Relaxed structures from a DFT study of these cases:
- RuO4 adsorbed on a full inhibitor layer of hexafluoroacetylacetone (enol) (bound by Hhfac → C5HO2F6* + ½ H2; 2.7 per nm²) on bare Cu(111)
- the reaction RuO4 → RuO3* + O* at a full inhibitor layer of hexafluoroacetylacetone (enol) (bound by Hhfac → C5HO2F6* + ½ H2; 2.7 per nm²) on bare Cu(111)
- RuO4 adsorbed on a full inhibitor layer of hexafluoroacetylacetone (enol) (bound by Hhfac → C5HO2F6* + ½ H2; 2.7 per nm²), less one molecule per cell, on bare Cu(111)
- the reaction RuO4 → RuO3* + O* at a full inhibitor layer of hexafluoroacetylacetone (enol) (bound by Hhfac → C5HO2F6* + ½ H2; 2.7 per nm²), less one molecule per cell, on bare Cu(111)

They can include metastable forms and reference structures, such as a clean host or a free molecule. Learned potentials proposed many of the starting structures, and made any amorphous part.

A slab (C20Cu108F24H4O12Ru, net moment 1 μB), relaxed in r2SCAN+rVV10 with the first 54 atoms held:
169
Lattice="13.0813 0 0 -6.5407 11.3288 0 0 0 27.5" pbc="T T F"
Cu 2.907 0 6
Cu 7.267 0 6
Cu 11.628 0 6
Cu 0.727 1.259 6
Cu 5.087 1.259 6
Cu 9.448 1.259 6
Cu -1.454 2.518 6
Cu 2.907 2.518 6
Cu 7.267 2.518 6
Cu 0.727 3.776 6
Cu 5.087 3.776 6
Cu 9.448 3.776 6
Cu -1.454 5.035 6
Cu 2.907 5.035 6
Cu 7.267 5.035 6
Cu -3.634 6.294 6
Cu 0.727 6.294 6
Cu 5.087 6.294 6
Cu -1.454 7.553 6
Cu 2.907 7.553 6
Cu 7.267 7.553 6
Cu -3.634 8.811 6
Cu 0.727 8.811 6
Cu 5.087 8.811 6
Cu -5.814 10.07 6
Cu -1.453 10.07 6
Cu 2.907 10.07 6
Cu 1.454 0 8.055
Cu 5.814 0 8.055
Cu 10.174 0 8.055
Cu -0.727 1.259 8.055
Cu 3.634 1.259 8.055
Cu 7.994 1.259 8.055
Cu 1.454 2.518 8.055
Cu 5.814 2.518 8.055
Cu 10.174 2.518 8.055
Cu -0.727 3.776 8.055
Cu 3.634 3.776 8.055
Cu 7.994 3.776 8.055
Cu -2.907 5.035 8.055
Cu 1.454 5.035 8.055
Cu 5.814 5.035 8.055
Cu -0.727 6.294 8.055
Cu 3.634 6.294 8.055
Cu 7.994 6.294 8.055
Cu -2.907 7.553 8.055
Cu 1.454 7.553 8.055
Cu 5.814 7.553 8.055
Cu -5.087 8.811 8.055
Cu -0.727 8.811 8.055
Cu 3.634 8.811 8.055
Cu -2.907 10.07 8.055
Cu 1.454 10.07 8.055
Cu 5.814 10.07 8.055
Cu 10.879 1.236 10.104
Cu 2.168 1.265 10.112
Cu 6.527 1.257 10.08
Cu 0.008 2.495 10.11
Cu 4.332 2.501 10.116
Cu 8.738 2.505 10.131
Cu 6.521 3.765 10.092
Cu 10.879 3.776 10.104
Cu -0.015 5.011 10.143
Cu 4.324 5.02 10.125
Cu 8.701 5.004 10.115
Cu -2.183 6.271 10.081
Cu 2.178 6.272 10.115
Cu 6.541 6.258 10.094
Cu 0.004 7.536 10.086
Cu 4.349 7.545 10.102
Cu 8.714 7.539 10.063
Cu -2.191 8.814 10.112
Cu 2.183 8.802 10.086
Cu 6.53 8.816 10.099
Cu -0.029 10.047 10.121
Cu -4.369 10.052 10.09
Cu 4.357 10.054 10.087
Cu -2.166 11.323 10.078
Cu 2.183 11.325 10.103
Cu 6.534 11.321 10.115
Cu 2.179 3.78 10.155
Cu 2.958 0.015 12.019
Cu 7.262 0.015 12.086
Cu 11.609 0 12.103
Cu 5.148 1.29 12.147
Cu 7.267 2.505 12.072
Cu 11.624 2.48 12.06
Cu 5.091 3.816 12.112
Cu 0.713 6.239 12.121
Cu 9.375 6.245 12.069
Cu 5.081 6.295 12.117
Cu -1.377 7.545 12.095
Cu 7.214 7.527 12.073
Cu 2.939 7.551 12.115
Cu 5.076 8.771 12.142
Cu 0.705 8.865 12.089
Cu 2.862 10.082 12.102
Cu 0.695 1.196 12.201
Cu 9.442 1.261 12.224
Cu 2.936 2.541 12.178
Cu 0.69 3.762 12.165
Cu 9.43 3.761 12.201
Cu -1.447 4.999 12.176
Cu 7.226 5.028 12.18
Cu -3.704 8.759 12.168
Cu 7.251 10.013 12.153
Cu -1.445 10.098 12.241
Cu 2.916 5.077 12.293
O -2.82 7.406 13.225
O 1.385 7.686 13.636
O 4.341 10.094 13.713
O -2.644 10.858 13.696
O 1.586 2.708 13.794
O -5.684 11.149 13.777
O 4.408 2.294 13.882
O -2.546 4.451 13.918
O 7.653 4.598 14.084
O 9.375 1.302 14.222
Ru -4.252 10.049 14.268
O 2.88 5.265 14.448
F 6.064 8.472 14.77
C 1.389 7.834 14.921
F -0.505 9.254 14.877
F 1.456 10.165 14.931
F 6.298 0.872 15.027
C 4.088 1.732 14.971
C 1.679 2.19 14.958
F -0.693 2.273 14.994
C -2.69 5.164 14.96
F -0.312 5.205 14.986
C 4.548 10.273 14.97
C 7.951 5.249 15.12
F 5.658 5.805 15.278
C 9.747 0.982 15.364
C 0.724 9.121 15.39
C 2.67 5.815 15.538
O -4.281 8.87 15.452
C 2.819 1.694 15.555
C 9.222 5.563 15.584
C -1.401 5.614 15.663
C 5.355 9.177 15.665
C 5.231 1.125 15.796
C 0.388 2.112 15.776
F -1.338 6.947 15.771
C 1.961 7.005 15.836
C 4.052 11.265 15.774
C 6.769 5.644 16.017
F 8.266 2.676 16.113
F 4.516 8.322 16.278
F 0.277 0.945 16.421
F -1.675 11.32 16.406
H 2.727 1.245 16.535
C 9.214 1.848 16.523
H 9.306 6.159 16.482
F 3.932 4.064 16.575
F 6.187 9.653 16.588
F 0.365 3.076 16.705
F 6.987 6.769 16.705
F 0.645 9.231 16.712
F 5.614 1.985 16.752
C 3.213 5.146 16.828
H 4.304 11.22 16.824
F 6.538 4.668 16.906
F -1.334 5.113 16.902
H 1.886 7.284 16.877
F 10.216 2.578 17.054
F 8.709 1.081 17.503
F 3.971 6.002 17.534
F 2.183 4.794 17.621

A slab (C15Cu108F18H3O10Ru), relaxed in r2SCAN+rVV10 with the first 54 atoms held:
155
Lattice="13.0813 0 0 -6.5407 11.3288 0 0 0 25" pbc="T T F"
Cu 2.907 0 6
Cu 7.267 0 6
Cu 11.628 0 6
Cu 0.727 1.259 6
Cu 5.087 1.259 6
Cu 9.448 1.259 6
Cu -1.454 2.518 6
Cu 2.907 2.518 6
Cu 7.267 2.518 6
Cu 0.727 3.776 6
Cu 5.087 3.776 6
Cu 9.448 3.776 6
Cu -1.454 5.035 6
Cu 2.907 5.035 6
Cu 7.267 5.035 6
Cu -3.634 6.294 6
Cu 0.727 6.294 6
Cu 5.087 6.294 6
Cu -1.454 7.553 6
Cu 2.907 7.553 6
Cu 7.267 7.553 6
Cu -3.634 8.811 6
Cu 0.727 8.811 6
Cu 5.087 8.811 6
Cu -5.814 10.07 6
Cu -1.453 10.07 6
Cu 2.907 10.07 6
Cu 1.454 0 8.056
Cu 5.814 0 8.056
Cu 10.174 0 8.056
Cu -0.727 1.259 8.056
Cu 3.634 1.259 8.056
Cu 7.994 1.259 8.056
Cu 1.454 2.518 8.056
Cu 5.814 2.518 8.056
Cu 10.174 2.518 8.056
Cu -0.727 3.776 8.056
Cu 3.634 3.776 8.056
Cu 7.994 3.776 8.056
Cu -2.907 5.035 8.056
Cu 1.454 5.035 8.056
Cu 5.814 5.035 8.056
Cu -0.727 6.294 8.056
Cu 3.634 6.294 8.056
Cu 7.994 6.294 8.056
Cu -2.907 7.553 8.056
Cu 1.454 7.553 8.056
Cu 5.814 7.553 8.056
Cu -5.087 8.811 8.056
Cu -0.727 8.811 8.056
Cu 3.634 8.811 8.056
Cu -2.907 10.07 8.056
Cu 1.454 10.07 8.056
Cu 5.814 10.07 8.056
Cu 2.165 1.245 10.105
Cu 10.887 1.239 10.101
Cu 6.513 1.257 10.091
Cu 0.004 2.491 10.097
Cu 4.347 2.493 10.09
Cu 8.726 2.506 10.123
Cu 2.184 3.756 10.089
Cu 6.535 3.781 10.103
Cu 10.886 3.777 10.103
Cu -0.025 5.013 10.092
Cu 4.35 5.021 10.074
Cu 8.7 5.008 10.083
Cu -2.17 6.28 10.077
Cu 2.178 6.293 10.094
Cu 6.536 6.283 10.102
Cu -0.008 7.552 10.124
Cu 4.337 7.551 10.121
Cu 8.71 7.557 10.082
Cu -2.181 8.8 10.126
Cu 2.168 8.798 10.132
Cu 6.532 8.787 10.11
Cu -4.365 10.049 10.135
Cu -0.006 10.048 10.107
Cu 4.36 10.061 10.094
Cu -2.18 11.312 10.125
Cu 2.175 11.315 10.083
Cu 6.538 11.315 10.13
Cu 9.449 6.268 11.975
Cu 7.26 0.048 12.069
Cu 11.642 0.014 12.12
Cu -1.437 2.502 12.071
Cu 2.888 2.549 12.115
Cu 7.243 2.52 12.119
Cu 0.737 3.775 12.094
Cu 5.071 3.792 12.091
Cu 2.893 5.016 12.119
Cu 0.724 6.243 12.089
Cu 5.03 6.262 12.099
Cu 7.233 7.535 12.149
Cu 5.047 8.752 12.115
Cu -5.782 10.036 12.147
Cu 2.88 10.066 12.09
Cu -3.647 11.294 12.118
Cu 0.729 1.27 12.198
Cu 5.11 1.286 12.167
Cu 9.406 1.285 12.158
Cu 9.424 3.715 12.199
Cu -1.388 4.987 12.209
Cu 7.209 4.978 12.206
Cu -1.413 7.505 12.169
Cu 2.888 7.503 12.217
Cu -3.628 8.83 12.213
Cu 0.723 8.797 12.172
Cu -1.452 10.103 12.165
O 10.237 4.915 13.533
O 7.884 6.288 13.52
O -2.818 7.623 13.56
O 10.198 0.004 13.728
O 3.632 1.488 13.785
O 5.905 9.697 13.774
O -0.257 9.62 13.891
O 2.203 8.236 14.031
O 0.759 1.179 14.208
Ru 9.441 6.258 14.64
C 3.514 2 14.952
C -0.385 9.115 15.043
C 5.788 9.858 15.029
C 3.775 11.235 14.998
F 5.168 3.674 15.054
F 2.389 5.531 15.102
C 1.674 7.785 15.089
F -2.428 10.327 15.141
C 1.06 1.927 15.166
F -1.245 2.51 15.224
F -5.015 9.268 15.246
F 5.829 1.622 15.277
F 9.017 1.863 15.274
C 2.34 2.27 15.629
C 4.834 2.467 15.571
C 0.461 8.182 15.647
C 4.763 10.541 15.679
F 1.53 11.282 15.664
C 9.226 0.641 15.778
C 2.489 6.69 15.792
F 3.785 7.019 15.832
C 6.88 9.184 15.865
C -1.56 9.636 15.886
C -0.129 2.503 15.967
F 6.591 7.882 16.019
O 9.408 6.19 16.296
F 0.101 3.759 16.373
F -2.218 8.644 16.495
H 2.41 2.816 16.56
H 0.174 7.781 16.608
F -1.098 10.463 16.843
H 4.774 10.584 16.758
F 4.771 2.599 16.896
F 2.08 6.447 17.041
F 9.508 0.761 17.076
F -0.369 1.757 17.061
F 7.004 9.73 17.08

A slab (C15Cu108F18H3O10Ru), relaxed in r2SCAN+rVV10 with the first 54 atoms held:
155
Lattice="13.0813 0 0 -6.5407 11.3288 0 0 0 25" pbc="T T F"
Cu 2.907 0 6
Cu 7.267 0 6
Cu 11.628 0 6
Cu 0.727 1.259 6
Cu 5.087 1.259 6
Cu 9.448 1.259 6
Cu -1.454 2.518 6
Cu 2.907 2.518 6
Cu 7.267 2.518 6
Cu 0.727 3.776 6
Cu 5.087 3.776 6
Cu 9.448 3.776 6
Cu -1.454 5.035 6
Cu 2.907 5.035 6
Cu 7.267 5.035 6
Cu -3.634 6.294 6
Cu 0.727 6.294 6
Cu 5.087 6.294 6
Cu -1.454 7.553 6
Cu 2.907 7.553 6
Cu 7.267 7.553 6
Cu -3.634 8.811 6
Cu 0.727 8.811 6
Cu 5.087 8.811 6
Cu -5.814 10.07 6
Cu -1.453 10.07 6
Cu 2.907 10.07 6
Cu 1.454 0 8.056
Cu 5.814 0 8.056
Cu 10.174 0 8.056
Cu -0.727 1.259 8.056
Cu 3.634 1.259 8.056
Cu 7.994 1.259 8.056
Cu 1.454 2.518 8.056
Cu 5.814 2.518 8.056
Cu 10.174 2.518 8.056
Cu -0.727 3.776 8.056
Cu 3.634 3.776 8.056
Cu 7.994 3.776 8.056
Cu -2.907 5.035 8.056
Cu 1.454 5.035 8.056
Cu 5.814 5.035 8.056
Cu -0.727 6.294 8.056
Cu 3.634 6.294 8.056
Cu 7.994 6.294 8.056
Cu -2.907 7.553 8.056
Cu 1.454 7.553 8.056
Cu 5.814 7.553 8.056
Cu -5.087 8.811 8.056
Cu -0.727 8.811 8.056
Cu 3.634 8.811 8.056
Cu -2.907 10.07 8.056
Cu 1.454 10.07 8.056
Cu 5.814 10.07 8.056
Cu 2.19 1.241 10.116
Cu 10.888 1.236 10.095
Cu 6.537 1.252 10.064
Cu 0.008 2.518 10.094
Cu 4.342 2.513 10.088
Cu 8.732 2.501 10.129
Cu 2.168 3.766 10.116
Cu 6.521 3.778 10.128
Cu 10.887 3.773 10.106
Cu -0.012 5.005 10.132
Cu 4.347 5.013 10.094
Cu 8.699 4.997 10.076
Cu -2.17 6.279 10.069
Cu 2.18 6.272 10.088
Cu 6.545 6.28 10.106
Cu -0.008 7.55 10.109
Cu 4.358 7.56 10.097
Cu 8.703 7.555 10.069
Cu -2.183 8.807 10.121
Cu 2.16 8.811 10.115
Cu 6.52 8.785 10.134
Cu -0.021 10.05 10.123
Cu -4.359 10.062 10.11
Cu 4.357 10.054 10.117
Cu -2.188 11.301 10.124
Cu 2.185 11.311 10.088
Cu 6.52 11.317 10.089
Cu 9.43 6.262 11.957
Cu 7.27 0.042 12.067
Cu 0.724 1.228 12.109
Cu 5.12 1.283 12.067
Cu 2.889 2.464 12.125
Cu 7.26 2.509 12.129
Cu 11.643 2.474 12.068
Cu 2.879 5.08 12.141
Cu 0.735 6.286 12.105
Cu 5.042 6.286 12.07
Cu -1.412 7.521 12.134
Cu 2.884 7.535 12.112
Cu -3.681 8.83 12.135
Cu 2.87 10.027 12.123
Cu 7.258 10.073 12.105
Cu 5.14 11.326 12.143
Cu 9.427 1.263 12.156
Cu 0.728 3.748 12.182
Cu 9.433 3.708 12.21
Cu 5.098 3.762 12.155
Cu -1.416 5.007 12.18
Cu 7.215 4.986 12.212
Cu 7.225 7.569 12.182
Cu 0.744 8.781 12.194
Cu 5.06 8.796 12.191
Cu -1.437 10.102 12.194
Cu -3.668 11.327 12.198
O -2.836 4.928 13.534
O 7.882 6.296 13.529
O -2.853 7.641 13.472
O 3.547 3.751 13.719
O 3.647 11.264 13.714
O -0.183 9.498 13.934
O -2.591 10.884 13.949
O 0.626 3.664 14.156
O 5.13 8.748 14.173
Ru -3.621 6.301 14.617
C 3.493 3.693 15.004
C 3.604 11.186 14.999
C -0.596 9.11 15.066
F -4.993 9.717 15.147
C -2.711 10.32 15.076
F 9.61 2.157 15.154
F 5.652 4.634 15.185
F 0.008 6.829 15.161
F 7.99 0.726 15.324
F 5.477 2.478 15.34
C 1.045 3.556 15.324
C 4.869 9.087 15.342
F 1.573 8.282 15.539
F 2.039 0.449 15.604
C 9.286 0.949 15.637
C 4.876 3.646 15.655
C 0.269 8.03 15.727
C -1.769 9.507 15.703
C -4.078 10.513 15.746
C 2.37 3.615 15.799
C 4.18 10.228 15.802
F -0.602 2.059 16.09
F 6.436 7.452 16.057
F -1.064 4.174 16.211
C -0.082 3.28 16.339
O -3.582 6.352 16.276
C 5.301 8.053 16.403
F 4.343 7.106 16.5
H -2.001 9.093 16.673
H 2.521 3.544 16.865
H 4.053 10.334 16.869
F 9.384 0.991 16.965
F 4.838 3.741 16.984
F 0.052 7.916 17.038
F -4.072 10.218 17.045
F 0.334 3.292 17.611
F 5.462 8.595 17.617

A slab (C15Cu108F18H3O10Ru), relaxed in r2SCAN+rVV10 with the first 54 atoms held:
155
Lattice="13.0813 0 0 -6.5407 11.3288 0 0 0 25" pbc="T T F"
Cu 2.907 0 6
Cu 7.267 0 6
Cu 11.628 0 6
Cu 0.727 1.259 6
Cu 5.087 1.259 6
Cu 9.448 1.259 6
Cu -1.454 2.518 6
Cu 2.907 2.518 6
Cu 7.267 2.518 6
Cu 0.727 3.776 6
Cu 5.087 3.776 6
Cu 9.448 3.776 6
Cu -1.454 5.035 6
Cu 2.907 5.035 6
Cu 7.267 5.035 6
Cu -3.634 6.294 6
Cu 0.727 6.294 6
Cu 5.087 6.294 6
Cu -1.454 7.553 6
Cu 2.907 7.553 6
Cu 7.267 7.553 6
Cu -3.634 8.811 6
Cu 0.727 8.811 6
Cu 5.087 8.811 6
Cu -5.814 10.07 6
Cu -1.453 10.07 6
Cu 2.907 10.07 6
Cu 1.454 0 8.056
Cu 5.814 0 8.056
Cu 10.174 0 8.056
Cu -0.727 1.259 8.056
Cu 3.634 1.259 8.056
Cu 7.994 1.259 8.056
Cu 1.454 2.518 8.056
Cu 5.814 2.518 8.056
Cu 10.174 2.518 8.056
Cu -0.727 3.776 8.056
Cu 3.634 3.776 8.056
Cu 7.994 3.776 8.056
Cu -2.907 5.035 8.056
Cu 1.454 5.035 8.056
Cu 5.814 5.035 8.056
Cu -0.727 6.294 8.056
Cu 3.634 6.294 8.056
Cu 7.994 6.294 8.056
Cu -2.907 7.553 8.056
Cu 1.454 7.553 8.056
Cu 5.814 7.553 8.056
Cu -5.087 8.811 8.056
Cu -0.727 8.811 8.056
Cu 3.634 8.811 8.056
Cu -2.907 10.07 8.056
Cu 1.454 10.07 8.056
Cu 5.814 10.07 8.056
Cu 6.515 1.248 10.085
Cu 10.889 1.24 10.129
Cu 2.186 1.253 10.091
Cu -0.031 2.502 10.105
Cu 4.345 2.505 10.125
Cu 8.713 2.502 10.1
Cu 2.178 3.748 10.1
Cu 6.531 3.767 10.094
Cu 10.898 3.761 10.11
Cu -0.012 5.025 10.074
Cu 4.367 5.011 10.09
Cu 8.709 5.041 10.075
Cu -2.196 6.265 10.117
Cu 2.177 6.285 10.096
Cu 6.53 6.292 10.077
Cu -0.003 7.549 10.105
Cu 4.34 7.547 10.111
Cu 8.733 7.519 10.124
Cu -2.185 8.805 10.106
Cu 6.533 8.803 10.093
Cu -0.005 10.038 10.118
Cu -4.386 10.061 10.091
Cu 4.349 10.051 10.106
Cu -2.173 11.315 10.121
Cu 2.189 11.325 10.117
Cu 6.53 11.308 10.092
Cu 2.166 8.802 10.155
Cu 9.352 3.806 12.044
Cu 7.258 0.033 12.066
Cu 11.645 0.011 12.11
Cu 0.729 1.232 12.08
Cu 7.232 2.507 12.098
Cu 0.742 3.727 12.088
Cu 5.06 3.806 12.148
Cu 2.92 5.001 12.086
Cu 7.209 5.05 12.107
Cu 0.794 6.231 12.109
Cu 5.09 6.272 12.121
Cu 7.254 7.53 12.108
Cu -1.544 7.584 12.125
Cu 5.082 8.735 12.124
Cu -3.67 8.796 12.113
Cu 2.928 10.091 12.146
Cu -3.652 11.283 12.102
Cu 5.053 1.211 12.154
Cu 9.415 1.291 12.215
Cu -1.424 2.487 12.219
Cu 2.887 2.5 12.189
Cu -1.413 4.959 12.183
Cu 2.951 7.488 12.183
Cu 0.728 8.811 12.191
Cu -5.776 10.042 12.153
Cu -1.505 10.074 12.187
Cu 9.392 6.296 12.281
O -0.683 6.383 13.243
O 9.321 4.864 13.722
O 5.705 10.093 13.683
O 10.382 2.121 13.761
O 5.435 2.568 13.8
O 1.962 7.97 13.904
O -0.319 9.584 13.878
O 2.571 1.979 14.113
O 2.837 10.642 14.075
Ru 10.783 3.845 14.32
C 5.244 2.914 15.021
F 2.018 5.308 14.997
C 1.492 7.608 15.019
C -0.471 9.06 15.024
C 5.639 10.114 14.97
F 6.485 4.907 15.143
F -5.103 10.369 15.142
C 3.278 10.786 15.229
C 2.882 2.253 15.29
F 7.588 3.047 15.301
F -2.78 8.678 15.269
F 7.163 8.373 15.361
O -1.234 4.281 15.511
F -2.094 10.728 15.465
C 6.441 3.649 15.633
C 0.365 8.138 15.645
C 6.939 9.672 15.636
F 7.624 0.24 15.728
C 2.246 6.45 15.684
F 3.569 6.671 15.653
C -1.775 9.451 15.727
C 4.558 10.474 15.736
F 0.613 1.708 15.775
C 4.106 2.745 15.78
C 8.827 0.029 16.265
C 1.774 2.041 16.344
H 0.09 7.766 16.619
F 9.277 1.188 16.765
H 4.15 3.024 16.823
H 4.699 10.537 16.806
F 6.381 3.732 16.964
F 1.887 6.245 16.95
F 6.931 9.821 16.96
F 1.582 3.154 17.068
F -1.713 9.301 17.052
F 2.12 1.059 17.195
F 2.137 10.503 17.295

A slab (C15Cu108F18H3O10Ru, net moment 1.4 μB), relaxed in r2SCAN+rVV10 with the first 54 atoms held:
155
Lattice="13.0813 0 0 -6.5407 11.3288 0 0 0 25" pbc="T T F"
Cu 2.907 0 6
Cu 7.267 0 6
Cu 11.628 0 6
Cu 0.727 1.259 6
Cu 5.087 1.259 6
Cu 9.448 1.259 6
Cu -1.454 2.518 6
Cu 2.907 2.518 6
Cu 7.267 2.518 6
Cu 0.727 3.776 6
Cu 5.087 3.776 6
Cu 9.448 3.776 6
Cu -1.454 5.035 6
Cu 2.907 5.035 6
Cu 7.267 5.035 6
Cu -3.634 6.294 6
Cu 0.727 6.294 6
Cu 5.087 6.294 6
Cu -1.454 7.553 6
Cu 2.907 7.553 6
Cu 7.267 7.553 6
Cu -3.634 8.811 6
Cu 0.727 8.811 6
Cu 5.087 8.811 6
Cu -5.814 10.07 6
Cu -1.453 10.07 6
Cu 2.907 10.07 6
Cu 1.454 0 8.056
Cu 5.814 0 8.056
Cu 10.174 0 8.056
Cu -0.727 1.259 8.056
Cu 3.634 1.259 8.056
Cu 7.994 1.259 8.056
Cu 1.454 2.518 8.056
Cu 5.814 2.518 8.056
Cu 10.174 2.518 8.056
Cu -0.727 3.776 8.056
Cu 3.634 3.776 8.056
Cu 7.994 3.776 8.056
Cu -2.907 5.035 8.056
Cu 1.454 5.035 8.056
Cu 5.814 5.035 8.056
Cu -0.727 6.294 8.056
Cu 3.634 6.294 8.056
Cu 7.994 6.294 8.056
Cu -2.907 7.553 8.056
Cu 1.454 7.553 8.056
Cu 5.814 7.553 8.056
Cu -5.087 8.811 8.056
Cu -0.727 8.811 8.056
Cu 3.634 8.811 8.056
Cu -2.907 10.07 8.056
Cu 1.454 10.07 8.056
Cu 5.814 10.07 8.056
Cu 10.889 1.239 10.127
Cu 2.189 1.252 10.088
Cu 6.518 1.25 10.087
Cu -0.028 2.501 10.101
Cu 4.347 2.504 10.122
Cu 8.709 2.5 10.111
Cu 2.178 3.747 10.102
Cu 6.532 3.764 10.093
Cu 10.895 3.757 10.108
Cu -0.011 5.024 10.074
Cu 4.367 5.012 10.088
Cu 8.709 5.042 10.074
Cu -2.196 6.262 10.119
Cu 2.175 6.286 10.097
Cu 6.528 6.294 10.073
Cu -0.002 7.55 10.106
Cu 4.339 7.549 10.111
Cu 8.733 7.519 10.125
Cu -2.184 8.803 10.105
Cu 6.532 8.805 10.093
Cu -0.004 10.039 10.118
Cu -4.386 10.06 10.091
Cu 4.349 10.051 10.107
Cu -2.171 11.314 10.12
Cu 2.191 11.327 10.119
Cu 6.529 11.308 10.092
Cu 2.167 8.804 10.156
Cu 9.345 3.817 12.05
Cu 7.264 0.033 12.065
Cu 11.644 0.012 12.113
Cu 0.74 1.229 12.074
Cu 5.053 1.205 12.149
Cu 7.231 2.512 12.117
Cu 0.747 3.725 12.094
Cu 5.056 3.81 12.139
Cu 2.919 5.003 12.088
Cu 7.203 5.057 12.095
Cu 0.788 6.229 12.109
Cu 5.087 6.276 12.119
Cu 7.253 7.531 12.107
Cu -1.543 7.582 12.124
Cu 5.081 8.737 12.125
Cu -3.669 8.797 12.113
Cu -3.65 11.282 12.102
Cu 9.421 1.301 12.226
Cu -1.41 2.479 12.204
Cu 2.893 2.502 12.187
Cu -1.414 4.944 12.176
Cu 2.949 7.489 12.182
Cu 0.728 8.812 12.193
Cu -5.775 10.042 12.153
Cu -1.502 10.071 12.186
Cu 2.928 10.094 12.152
Cu 9.391 6.302 12.283
O -0.695 6.368 13.236
O 9.401 4.887 13.737
O 5.71 10.092 13.682
O 10.483 2.016 13.774
O 5.529 2.554 13.771
O 1.951 7.95 13.898
O -0.33 9.564 13.881
O 2.655 1.997 14.117
O 2.831 10.609 14.087
Ru 10.795 3.779 14.296
C 5.355 2.887 15
F 2.113 5.311 14.984
C 1.486 7.588 15.016
C -0.484 9.03 15.021
C 5.646 10.113 14.97
F 6.619 4.86 15.143
F -5.094 10.368 15.127
F 7.704 2.985 15.244
F -2.795 8.655 15.246
C 3.278 10.758 15.237
C 2.985 2.255 15.291
F 7.17 8.375 15.368
O -1.151 4.149 15.478
F -2.101 10.698 15.481
C 6.569 3.593 15.609
C 0.353 8.105 15.638
C 6.95 9.677 15.633
F 7.621 0.2 15.748
C 2.266 6.453 15.691
F 3.579 6.735 15.704
C -1.79 9.415 15.724
C 4.565 10.463 15.739
F 0.724 1.717 15.807
C 4.224 2.727 15.769
C 2.284 11.308 16.283
C 1.892 2.039 16.361
H 0.076 7.727 16.61
F 9.27 1.126 16.811
H 4.285 2.996 16.814
H 4.708 10.527 16.808
F 6.534 3.649 16.941
F 1.877 6.217 16.942
F -1.737 9.244 17.046
F 6.949 9.837 16.956
F 1.72 3.147 17.097
F 2.249 1.047 17.196
F 2.132 10.428 17.293
